Relaxed surfaces of Co2O3 (R-3c)

Miller indices refer to the conventional cell with roughly a = 4.8 Å, c = 13.0 Å. A slab's termination, or an adsorbate's site, needn't be the most stable one. Unless it was free, the lattice is the bulk crystal's, which may come from another functional.

A (01-12) slab (12 Co and 18 O atoms), relaxed in r2SCAN:
30
Lattice="4.7557 0 0 0 5.0998 0 0 0 23.0625" pbc="T T F"
O 3.095 1.155 7.038
O 4.039 3.705 7.038
Co 4.67 1.994 7.443
Co 2.464 4.544 7.443
O 0.929 0.501 8.02
O 1.449 3.051 8.02
Co 2.366 1.564 8.727
Co 0.012 4.114 8.727
O 4.022 2.393 9.121
O 3.111 4.943 9.121
O 1.651 1.502 10.483
O 0.727 4.052 10.483
Co 0.008 2.316 10.854
Co 2.37 4.866 10.854
O 3.819 0.831 11.531
O 3.314 3.381 11.531
Co 2.37 1.896 12.209
Co 0.008 4.446 12.209
O 1.651 0.16 12.58
O 0.727 2.71 12.58
O 3.111 1.819 13.942
O 4.022 4.369 13.942
Co 2.366 0.098 14.335
Co 0.012 2.648 14.335
O 0.929 1.161 15.042
O 1.449 3.711 15.042
Co 2.464 2.218 15.619
Co 4.67 4.768 15.619
O 3.095 0.507 16.024
O 4.039 3.057 16.024

A (21-37) slab (36 Co and 54 O atoms), relaxed in r2SCAN:
90
Lattice="8.4405 0 0 0.9381 8.3882 0 0 0 24.5949" pbc="T T F"
O 3.886 7.1 7.111
Co 7.629 0.218 7.15
O 0.937 0.506 7.209
O 2.169 5.179 7.395
Co 2.178 7.048 7.484
Co 8.818 4.909 7.749
O 8.647 6.901 7.659
O 0.393 3.112 8.001
O 6.963 5.039 8.068
Co 1.744 1.836 8.231
Co 3.452 4.116 8.16
O 6.872 1.219 8.3
O 4.908 2.983 8.312
O 6.172 7.655 8.463
Co 5.071 1.125 8.669
Co 4.423 7.246 8.783
O 3.195 0.742 8.873
O 4.485 5.38 9.104
Co 7.46 6.469 9.163
O 2.534 7.215 9.279
O 2.456 3.255 9.373
Co 5.928 4.178 9.353
O 8.923 5.217 9.548
O 0.82 1.468 9.809
Co 0.597 3.366 9.861
Co 7.438 1.147 10.032
O 7.207 3.029 10.117
O 8.457 7.667 10.312
Co 2.151 0.28 10.43
O 5.581 1.143 10.455
O 6.476 5.609 10.555
Co 1.466 6.427 10.584
O 4.552 7.48 10.717
O 4.848 3.725 10.923
Co 4.628 5.619 11.012
Co 3.024 3.347 11.186
O 2.78 5.245 11.26
O 3.107 1.494 11.517
Co 6.148 2.571 11.625
O 1.17 3.389 11.654
Co 4.559 0.291 11.791
O 2.06 7.82 11.773
O 7.606 1.332 11.918
O 8.868 5.972 12.119
Co 8.638 7.862 12.23
Co 7.037 5.619 12.365
O 6.808 7.509 12.476
O 7.132 3.761 12.676
Co 1.738 4.802 12.804
O 5.175 5.661 12.822
O 5.127 1.704 12.941
Co 8.59 2.521 12.97
O 3.19 3.599 13.078
O 4.455 8.235 13.334
Co 3.273 1.745 13.409
Co 2.608 7.862 13.583
O 1.45 1.367 13.672
O 2.683 6.001 13.878
Co 5.769 7.054 14.011
O 9.2 7.872 14.04
O 0.716 3.95 14.139
Co 4.146 4.812 14.165
O 7.219 5.814 14.283
O 7.53 2.064 14.478
Co 7.3 3.946 14.563
Co 5.7 1.726 14.734
O 5.477 3.625 14.786
O 6.753 8.264 15.047
Co 0.37 0.915 15.242
O 3.842 1.838 15.222
O 4.701 6.266 15.315
Co 8.215 7.012 15.432
O 2.75 8.101 15.491
O 3.102 4.351 15.722
Co 2.812 6.234 15.812
Co 1.226 3.968 15.926
O 1.063 5.825 16.132
O 1.389 2.109 16.283
O 7.866 3.873 16.295
Co 2.845 0.977 16.435
Co 4.553 3.257 16.364
O 7.775 0.054 16.527
O 5.904 1.981 16.594
Co 5.919 0.183 16.845
O 7.029 6.579 16.936
Co 5.058 6.433 17.111
O 5.066 8.302 17.2
O 5.361 4.586 17.386
Co 7.109 4.875 17.445
O 3.349 6.381 17.483

A (0001) slab (12 Co and 18 O atoms), relaxed in r2SCAN:
30
Lattice="4.7557 0 0 -2.3779 4.1186 0 0 0 26.5401" pbc="T T F"
Co 0 0 7.407
O 1.671 0.056 7.896
O 3.872 1.419 7.896
O 1.591 2.644 7.896
Co 0 2.746 8.838
Co 2.378 1.373 9.048
O 0.745 1.491 10.048
O -1.459 2.727 10.048
O 0.714 4.018 10.048
Co 0 0 10.932
Co 0 2.746 11.317
O -0.715 1.246 12.198
O 1.656 2.876 12.198
O -0.941 4.115 12.198
Co 2.378 1.373 13.082
Co 0 0 13.458
O 3.093 0.127 14.342
O 0.941 1.377 14.342
O 3.1 2.616 14.342
Co 0 2.746 15.223
Co 2.378 1.373 15.608
O -0.714 1.473 16.492
O 1.459 2.764 16.492
O -0.745 4 16.492
Co 0 0 17.493
Co 0 2.746 17.702
O 0.707 1.317 18.644
O -1.591 2.848 18.644
O 0.884 4.072 18.644
Co 2.378 1.373 19.133

A (11-20) slab (20 Co and 30 O atoms), relaxed in r2SCAN:
50
Lattice="5.0998 0 0 0.6648 6.9414 0 0 0 25.4082" pbc="T T F"
O 3.049 5.206 7.102
O 0.815 0.669 7.252
O 4.617 2.802 7.252
Co 4.254 1.069 7.99
Co 1.178 2.402 7.99
Co 4.431 4.523 7.964
Co 1.666 5.889 7.964
O 1.158 4.159 8.649
O 4.939 6.253 8.649
O 2.716 1.735 8.879
O 0.166 1.735 9.39
O 3.734 4.159 9.627
O 2.363 6.253 9.627
Co 1.657 1.051 10.322
Co 3.776 2.419 10.322
Co 1.978 4.524 10.319
Co 4.119 5.888 10.319
O 3.388 0.687 11.039
O 2.045 2.783 11.039
O 0.499 5.206 11.265
O 3.049 5.206 11.773
O 0.838 0.682 11.984
O 4.594 2.788 11.984
Co 4.202 1.059 12.702
Co 1.23 2.411 12.702
Co 4.534 4.53 12.706
Co 1.563 5.882 12.706
O 1.171 4.153 13.424
O 4.927 6.259 13.424
O 2.716 1.735 13.636
O 0.166 1.735 14.143
O 3.72 4.158 14.369
O 2.377 6.254 14.369
Co 1.645 1.053 15.089
Co 3.787 2.418 15.089
Co 1.989 4.522 15.086
Co 4.108 5.89 15.086
O 3.402 0.688 15.781
O 2.031 2.782 15.781
O 0.499 5.206 16.019
O 3.049 5.206 16.529
O 0.826 0.689 16.759
O 4.606 2.782 16.759
Co 4.099 1.052 17.445
Co 1.333 2.418 17.445
Co 4.587 4.54 17.419
Co 1.51 5.872 17.419
O 1.148 4.14 18.157
O 4.949 6.272 18.157
O 2.716 1.735 18.307

A (10-14) slab (20 Co and 30 O atoms), relaxed in r2SCAN:
50
Lattice="4.7557 0 0 0 6.9731 0 0 0 26.7113" pbc="T T F"
O 3.285 1.978 7.113
O 0.752 3.018 7.766
O 4.051 6.443 7.809
Co 4.66 1.282 7.967
Co 0.071 4.69 8.11
Co 2.36 2.517 8.52
Co 2.457 6.057 8.577
O 3.104 4.272 8.735
O 1.643 0.781 8.75
O 3.831 1.765 9.549
O 0.962 5.276 9.548
O 1.648 2.732 10.327
O 3.095 6.213 10.344
Co 2.379 0.975 10.527
Co 2.379 4.445 10.537
Co 0.01 2.279 11.096
Co 0.005 5.77 11.094
O 0.725 0.525 11.318
O 4.042 4.009 11.312
O 3.314 1.502 12.085
O 1.443 4.985 12.086
O 0.717 2.483 12.86
O 4.037 5.969 12.858
Co 0 0.726 13.081
Co 4.755 4.21 13.079
Co 2.378 2.032 13.631
Co 2.379 5.52 13.632
O 1.661 0.275 13.851
O 3.097 3.761 13.854
O 3.819 1.255 14.627
O 0.935 4.746 14.625
O 1.652 2.232 15.394
O 3.092 5.722 15.399
Co 2.368 0.478 15.615
Co 2.372 3.96 15.617
Co 4.754 1.782 16.184
Co 4.754 5.285 16.174
O 0.73 0.025 16.385
O 4.039 3.517 16.368
O 3.303 0.992 17.162
O 1.416 4.454 17.163
O 0.735 1.977 17.961
O 4.03 5.458 17.976
Co 4.677 3.673 18.134
Co 0.018 0.24 18.192
Co 2.307 5.04 18.601
Co 2.474 1.475 18.744
O 3.083 3.287 18.903
O 1.625 6.712 18.945
O 3.848 0.779 19.599

A (1 0 -1 10) slab (36 Co and 54 O atoms), relaxed in r2SCAN:
90
Lattice="4.7557 0 0 0 14.3855 0 0 0 25.1481" pbc="T T F"
O 3.288 14.002 7.187
O 0.761 0.744 7.443
Co 4.754 2.315 7.387
Co 2.392 9.542 7.4
O 1.672 7.924 7.496
O 4.082 9.457 7.83
O 3.076 2.278 7.868
Co 4.653 13.631 8.243
Co 2.369 0.614 8.328
O 0.85 3.577 8.258
O 1.517 10.785 8.26
Co 2.421 6.421 8.4
Co 0.029 7.866 8.358
O 3.142 4.795 8.62
O 3.988 11.957 8.619
O 0.712 6.268 9.122
O 1.619 13.462 9.157
Co 2.359 3.211 9.34
Co 0.028 10.43 9.345
O 3.828 0.292 9.524
Co 4.731 4.578 9.546
O 3.331 7.504 9.51
Co 2.406 11.792 9.533
O 1.641 1.502 9.88
O 0.725 8.704 9.902
O 4.001 3.035 10.341
O 3.134 10.231 10.336
O 1.449 4.212 10.708
Co 0.008 7.106 10.73
O 0.929 11.419 10.707
Co 2.368 14.298 10.718
Co 0.002 1.346 10.764
Co 2.388 8.546 10.761
O 4.038 5.42 11.119
O 3.096 12.612 11.115
O 1.669 6.97 11.587
O 0.715 14.167 11.593
Co 4.751 3.841 11.93
Co 2.383 11.041 11.924
O 3.31 0.965 11.972
Co 2.376 5.264 11.979
O 3.823 8.164 11.973
Co 0.002 12.461 11.975
O 0.713 2.154 12.338
O 1.665 9.348 12.333
O 3.091 3.701 12.815
O 4.043 10.895 12.81
Co 4.754 0.588 13.173
Co 2.373 2.008 13.224
O 0.933 4.885 13.175
Co 2.38 7.785 13.17
Co 0.004 9.208 13.218
O 1.446 12.084 13.176
O 3.087 6.079 13.562
O 4.041 13.268 13.555
O 1.66 0.437 14.033
O 0.718 7.629 14.029
O 3.826 1.63 14.441
Co 2.367 4.503 14.388
Co 4.747 5.943 14.419
O 3.307 8.837 14.44
Co 4.754 11.703 14.384
Co 2.388 13.137 14.431
O 1.622 2.818 14.812
O 0.755 10.014 14.807
O 4.031 4.345 15.247
O 3.115 11.547 15.269
Co 2.35 1.257 15.615
O 1.424 5.545 15.638
Co 0.025 8.471 15.602
O 0.928 12.757 15.624
Co 4.727 2.619 15.803
Co 2.397 9.838 15.808
O 4.044 6.781 16.026
O 3.136 13.973 15.992
O 0.768 1.092 16.529
O 1.614 8.254 16.528
Co 2.334 6.628 16.748
Co 4.727 5.183 16.79
Co 2.387 12.435 16.821
O 3.239 2.264 16.888
O 3.906 9.472 16.89
Co 0.103 13.803 16.905
O 0.674 3.592 17.318
O 1.68 10.771 17.28
Co 2.364 3.507 17.748
O 3.084 5.125 17.652
O 3.995 12.305 17.705
Co 0.002 10.734 17.761
O 1.468 13.433 17.962

A (11-23) slab (20 Co and 30 O atoms), relaxed in r2SCAN:
50
Lattice="5.0998 0 0 2.2175 7.9331 0 0 0 24.2427" pbc="T T F"
Co 6.238 5.548 7.344
O 4.534 5.854 7.657
O 2.944 0.739 7.833
O 3.716 3.093 7.84
O 0.569 1.191 8.013
Co 2.018 2.298 7.989
Co 3.745 7.529 8.106
O 1.127 3.973 8.223
O 2.017 6.737 8.173
Co 4.479 4.423 8.906
Co 4.165 1.672 8.994
O 2.408 2.22 9.769
O 3.7 7.407 9.942
O 3.036 4.977 9.95
Co 1.98 6.579 9.989
O 4.934 3.011 10.127
Co 1.535 3.844 10.136
O 5.595 5.438 10.163
O 4.062 0.296 10.338
Co 2.329 0.785 10.984
Co 4.113 5.976 11.173
O 2.384 6.467 11.849
O 0.833 1.326 12.012
Co 4.865 2.907 12.019
O 1.491 3.724 12.011
Co 4.447 0.192 12.224
O 3.379 1.773 12.231
O 4.939 7.308 12.232
O 4.045 4.565 12.394
Co 2.316 5.056 13.069
Co 1.883 2.314 13.259
O 5.25 2.803 13.905
O 4.378 0.088 14.116
O 5.935 5.594 14.08
Co 4.894 7.188 14.107
O 2.73 3.625 14.301
Co 4.449 4.454 14.253
O 3.394 6.055 14.293
O 1.804 0.879 14.473
Co 5.147 1.427 15.248
Co 1.951 6.61 15.337
O 5.303 7.06 16.02
Co 2.684 3.503 16.137
O 4.413 4.295 16.07
O 3.643 1.908 16.23
Co 2.194 0.801 16.254
O 0.496 0.006 16.402
O 1.268 2.36 16.409
O 1.895 5.178 16.586
Co 5.291 5.484 16.898

A (10-17) slab (28 Co and 42 O atoms), relaxed in r2SCAN:
70
Lattice="4.7557 0 0 -2.3779 10.5272 0 0 0 26.0098" pbc="T T F"
O 1.671 9.475 7.293
Co 0.01 0.568 7.374
O 0.904 5.086 7.67
O 1.702 0.443 7.793
O 3.151 6.223 8.029
Co 2.433 7.869 8.003
Co 0.028 9.319 8.142
O 3.901 1.72 8.363
Co 2.267 4.595 8.663
O 0.72 7.654 8.731
O 1.621 2.866 8.855
Co -0.017 5.923 8.911
O -1.43 8.826 9.238
Co 2.408 1.252 9.401
O -0.758 4.308 9.553
Co 0.036 2.59 9.739
O 0.716 9.991 9.761
O 1.451 5.459 10.08
O 0.752 0.938 10.36
Co -0.001 8.297 10.412
O -0.737 6.587 10.606
Co 2.38 9.733 10.594
O 3.309 2.082 10.866
Co -0.006 4.929 11.219
O 1.66 8.075 11.249
O 0.722 3.21 11.409
Co 2.381 6.339 11.46
O -0.942 9.209 11.754
Co 0.004 1.56 12.029
O 3.097 4.694 12.086
O 1.663 10.354 12.249
Co 2.38 2.962 12.252
O 0.93 5.822 12.605
O 1.665 1.306 12.892
Co 2.376 8.697 12.904
O 3.091 6.966 13.117
Co 0.002 10.102 13.106
O 3.826 2.45 13.405
Co 2.376 5.31 13.758
O 0.715 8.445 13.761
O 1.659 3.577 13.924
Co -0.004 6.712 13.981
O -1.436 9.59 14.256
Co 2.375 1.932 14.55
O -0.722 5.062 14.6
O 3.096 0.197 14.761
Co 0.006 3.343 14.79
O 1.447 6.189 15.143
O 0.737 1.685 15.404
Co -0.002 9.066 15.416
O -0.752 7.334 15.65
Co 2.379 10.502 15.598
O 3.305 2.813 15.93
O 1.662 8.808 16.249
Co -0.036 5.682 16.271
O 0.758 3.963 16.457
Co 2.348 7.02 16.609
O -0.948 9.973 16.772
Co 0.017 2.349 17.098
O 3.135 5.405 17.155
O 4.036 0.617 17.278
Co 2.488 3.677 17.347
O 0.855 6.552 17.647
Co 2.35 9.48 17.868
Co 2.322 0.403 18.007
O 1.604 2.048 17.981
O -1.702 7.829 18.217
O 3.852 3.185 18.34
Co -0.01 7.704 18.636
O 0.707 9.324 18.716

A (10-14) slab (20 Co and 30 O atoms), relaxed in r2SCAN with the first 16 atoms held:
50
Lattice="4.7557 0 0 0 6.9731 0 0 0 25.943" pbc="T T F"
O 3.817 2.23 11.318
O 0.938 5.716 11.318
O 1.658 3.211 12.087
O 3.098 6.698 12.087
Co 2.378 1.453 12.311
Co 2.378 4.939 12.311
Co 0 2.763 12.864
Co 0 6.25 12.864
O 0.72 1.005 13.088
O 4.036 4.491 13.088
O 3.316 1.986 13.856
O 1.44 5.473 13.856
O 0.72 2.968 14.625
O 4.036 6.455 14.625
Co 0 1.21 14.849
Co 0 4.696 14.849
O 3.085 0.221 7.037
O 1.671 3.707 7.037
Co 2.43 1.945 7.333
Co 2.326 5.431 7.333
Co 0.036 3.281 7.793
Co 4.719 6.767 7.793
O 0.698 1.512 7.925
O 4.058 4.998 7.925
O 3.332 2.522 8.773
O 1.424 6.008 8.773
O 0.722 3.456 9.575
O 4.034 6.942 9.575
Co 4.754 1.695 9.766
Co 0.002 5.181 9.766
Co 2.379 3.014 10.33
Co 2.377 6.5 10.33
O 1.658 1.253 10.54
O 3.098 4.739 10.54
Co 2.376 2.522 15.418
Co 2.38 6.008 15.418
O 1.638 0.759 15.615
O 3.118 4.245 15.615
O 3.816 1.722 16.383
O 0.94 5.209 16.383
O 1.628 2.72 17.176
O 3.128 6.206 17.176
Co 2.341 0.96 17.422
Co 2.415 4.446 17.422
Co 4.629 2.211 17.964
Co 0.127 5.698 17.964
O 0.745 0.505 18.173
O 4.011 3.991 18.173
O 3.272 1.492 18.807
O 1.483 4.979 18.807

A (1 0 -1 10) slab (36 Co and 54 O atoms), relaxed in r2SCAN:
90
Lattice="4.7557 0 0 0 14.3855 0 0 0 26.3785" pbc="T T F"
O 3.292 13.923 7.199
Co 0.014 2.272 7.392
O 0.767 0.695 7.457
O 3.091 2.233 7.869
Co 4.666 13.582 8.25
Co 2.381 0.571 8.332
O 0.87 3.535 8.253
O 3.145 4.743 8.622
Co 2.377 6.311 8.595
O 4.031 11.884 8.716
O 0.696 6.23 9.064
O 1.636 13.432 9.165
Co 2.372 3.173 9.345
O 3.837 0.252 9.533
Co 4.749 4.57 9.535
O 3.241 7.548 9.479
Co 0.063 10.411 9.618
Co 2.438 11.813 9.587
O 0.774 8.761 9.839
O 1.653 1.472 9.883
O 4.011 3.011 10.337
O 3.108 10.223 10.354
Co 4.748 7.175 10.547
O 1.453 4.201 10.688
Co 2.378 14.282 10.733
Co 0.008 1.327 10.764
Co 2.361 8.535 10.768
O 0.96 11.45 10.765
O 4.042 5.442 11.068
O 3.096 12.606 11.179
O 1.633 6.98 11.542
O 0.726 14.155 11.615
Co 4.751 3.849 11.906
Co 2.376 5.279 11.934
O 3.837 8.164 11.937
O 3.32 0.954 11.969
Co 2.385 11.029 11.981
Co 0.009 12.461 12.033
O 0.71 2.154 12.328
O 1.657 9.351 12.354
O 3.09 3.708 12.779
O 4.044 10.895 12.854
O 0.934 4.902 13.145
Co 0.001 0.587 13.177
Co 2.377 2.007 13.201
Co 2.378 7.781 13.15
Co 0 9.199 13.228
O 1.444 12.077 13.233
O 3.09 6.084 13.524
O 4.043 13.272 13.599
O 0.72 7.629 14.025
O 1.668 0.44 14.05
Co 2.369 4.519 14.346
O 3.814 1.64 14.41
Co 4.749 5.951 14.397
O 3.296 8.816 14.441
Co 0.001 11.7 14.445
Co 2.383 13.13 14.473
O 1.652 2.825 14.763
O 0.745 9.999 14.836
O 4.037 4.374 15.199
O 3.092 11.537 15.311
Co 2.37 1.267 15.614
Co 0 2.697 15.646
O 1.418 5.529 15.614
Co 0.017 8.444 15.61
O 0.925 12.779 15.691
Co 2.385 9.805 15.831
O 4.026 6.756 16.024
O 3.122 13.969 16.042
O 0.725 1.122 16.495
O 1.604 8.219 16.539
O 3.297 2.342 16.846
Co 4.695 5.167 16.792
Co 2.315 6.568 16.76
Co 2.385 12.409 16.843
O 3.893 9.431 16.9
Co 0.006 13.806 17.033
O 0.742 3.547 17.214
O 1.682 10.75 17.315
O 3.102 5.096 17.662
Co 0.001 10.669 17.783
O 3.988 12.237 17.757
Co 4.752 2.023 18.046
Co 2.468 3.397 18.129
O 1.508 13.444 18.126
O 4.042 0.361 18.51
O 1.611 1.899 18.922
Co 2.364 0.322 18.987
O 3.842 3.056 19.18

A (22-43) slab (36 Co and 54 O atoms), relaxed in r2SCAN:
90
Lattice="8.2372 0 0 1.3729 8.9179 0 0 0 24.4229" pbc="T T F"
O 6.906 1.141 7.11
O 1.483 1.279 7.238
O 3.997 1.174 7.271
Co 1.207 7.035 7.437
Co 4.124 8.787 7.652
Co 5.518 0.178 7.756
O 5.561 7.739 7.95
Co 8.174 1.782 8.144
O 1.366 5.419 8.139
O 2.74 7.601 8.214
O 8.051 7.673 8.177
Co 2.718 2.189 8.288
O 6.725 5.269 8.336
O 4.265 5.355 8.356
Co 5.484 4.01 8.806
Co 8.239 4.361 8.842
O 1.23 2.915 9.148
O 6.986 2.922 9.164
O 2.723 0.658 9.321
Co 2.773 5.994 9.287
Co 5.507 6.431 9.265
O 4.104 2.854 9.4
O 5.603 0.577 9.548
O 8.123 0.616 9.566
Co 8.23 8.114 9.926
Co 2.742 8.452 9.98
O 1.499 7.06 10.335
O 4.012 7.067 10.294
Co 4.113 1.262 10.453
O 5.471 4.813 10.453
O 6.859 7.01 10.528
Co 6.865 1.639 10.554
O 2.621 4.728 10.65
O 8.356 4.718 10.654
Co 1.369 3.319 10.997
Co 4.117 3.686 11.117
O 2.867 2.281 11.482
O 5.359 2.285 11.471
O 6.853 0.04 11.636
Co 6.863 5.404 11.568
O 8.234 2.23 11.691
Co 1.38 5.752 11.675
O 2.871 8.872 11.811
O 5.363 8.881 11.818
Co 4.128 7.467 12.145
Co 6.855 7.833 12.278
O 5.62 6.419 12.605
O 8.112 6.428 12.612
Co 8.23 0.63 12.748
O 1.376 4.152 12.732
O 2.757 6.342 12.787
Co 2.747 0.978 12.855
O 6.743 4.101 12.941
O 4.251 4.097 12.952
Co 5.493 2.696 13.306
Co 8.241 3.062 13.426
O 1.254 1.664 13.769
O 6.989 1.654 13.773
Co 2.745 4.742 13.869
O 4.123 8.289 13.895
O 4.139 1.568 13.969
Co 5.497 5.12 13.97
O 6.971 8.233 14.129
O 9.484 8.24 14.088
Co 8.241 6.848 14.443
Co 2.753 7.186 14.497
O 1.487 5.765 14.857
O 4.007 5.805 14.875
O 5.506 3.527 15.023
Co 6.837 0.388 15.136
O 6.887 5.724 15.102
Co 5.476 8.869 15.158
O 2.624 3.46 15.259
O 8.38 3.466 15.275
Co 1.371 2.02 15.581
Co 4.126 2.371 15.617
O 5.345 1.027 16.067
O 2.885 1.113 16.087
Co 6.892 4.193 16.135
O 2.932 7.626 16.246
O 8.243 7.698 16.209
O 8.244 0.963 16.284
Co 1.436 4.6 16.279
O 5.422 7.56 16.473
Co 4.092 6.204 16.667
Co 6.859 6.513 16.771
Co 1.538 8.265 16.986
O 8.127 5.103 17.185
O 5.613 5.208 17.152
O 2.704 5.241 17.313

A (11-26) slab (28 Co and 42 O atoms), relaxed in r2SCAN:
70
Lattice="6.9731 0 0 -3.2435 7.5717 0 0 0 24.2147" pbc="T T F"
O 0.922 6.346 7.009
O 2.016 4.022 7.104
O 2.945 1.2 7.183
Co 1.272 0.436 7.287
Co 4.631 0.517 7.308
O 4.527 4.949 7.475
Co 2.746 5.568 7.467
Co -0.714 5.76 7.548
O 3.216 7.445 7.542
O 5.452 2.188 7.645
O 1 1.808 8.563
O -1.258 7.061 8.645
Co 1.462 3.616 8.719
Co 4.927 3.616 8.719
O -0.281 4.344 8.718
Co 6.248 1.214 9.026
O 4.498 0.459 9.126
Co 2.768 1.205 9.073
O 3.209 3.02 9.22
O 2.209 5.308 9.224
O 5.708 2.584 10.191
O 4.732 4.884 10.193
O 3.459 7.458 10.347
Co -1.807 6.694 10.4
Co 1.704 6.703 10.374
Co -0.483 4.261 10.634
Co 3.003 4.273 10.641
O 1.242 3.505 10.679
O 2.22 0.826 10.841
O -0.032 6.09 10.821
O 4.738 0.394 11.792
O 2.474 5.676 11.798
O 3.451 2.973 11.923
Co 1.69 2.224 11.973
Co 5.185 2.219 11.961
Co -0.231 7.362 12.242
O -1.992 6.613 12.291
Co 3.247 7.367 12.254
O -0.035 1.62 12.423
O -1.015 3.91 12.417
O 2.482 1.188 13.374
O 1.491 3.495 13.393
O 0.216 6.081 13.535
Co -1.544 5.313 13.574
Co 1.942 5.325 13.58
Co -0.245 2.883 13.841
Co 3.265 2.892 13.815
O 4.973 2.128 13.868
O 3.7 4.702 14.022
O 2.724 7.002 14.024
O -0.75 4.278 14.99
O -1.75 6.566 14.994
Co 1.934 0.809 15.142
O 0.204 1.555 15.089
Co 5.427 0.8 15.189
O 1.74 5.242 15.497
Co -0.004 5.97 15.496
Co 3.505 5.97 15.495
O 2.717 2.525 15.57
O 3.703 0.206 15.651
O 2.98 7.398 16.57
O 5.215 2.141 16.673
Co 2.172 3.826 16.667
Co -1.288 4.018 16.748
O 3.905 4.637 16.74
Co 0.071 1.498 16.907
Co 3.43 1.578 16.928
O 1.757 0.814 17.032
O -0.558 5.564 17.111
O 0.536 3.24 17.205
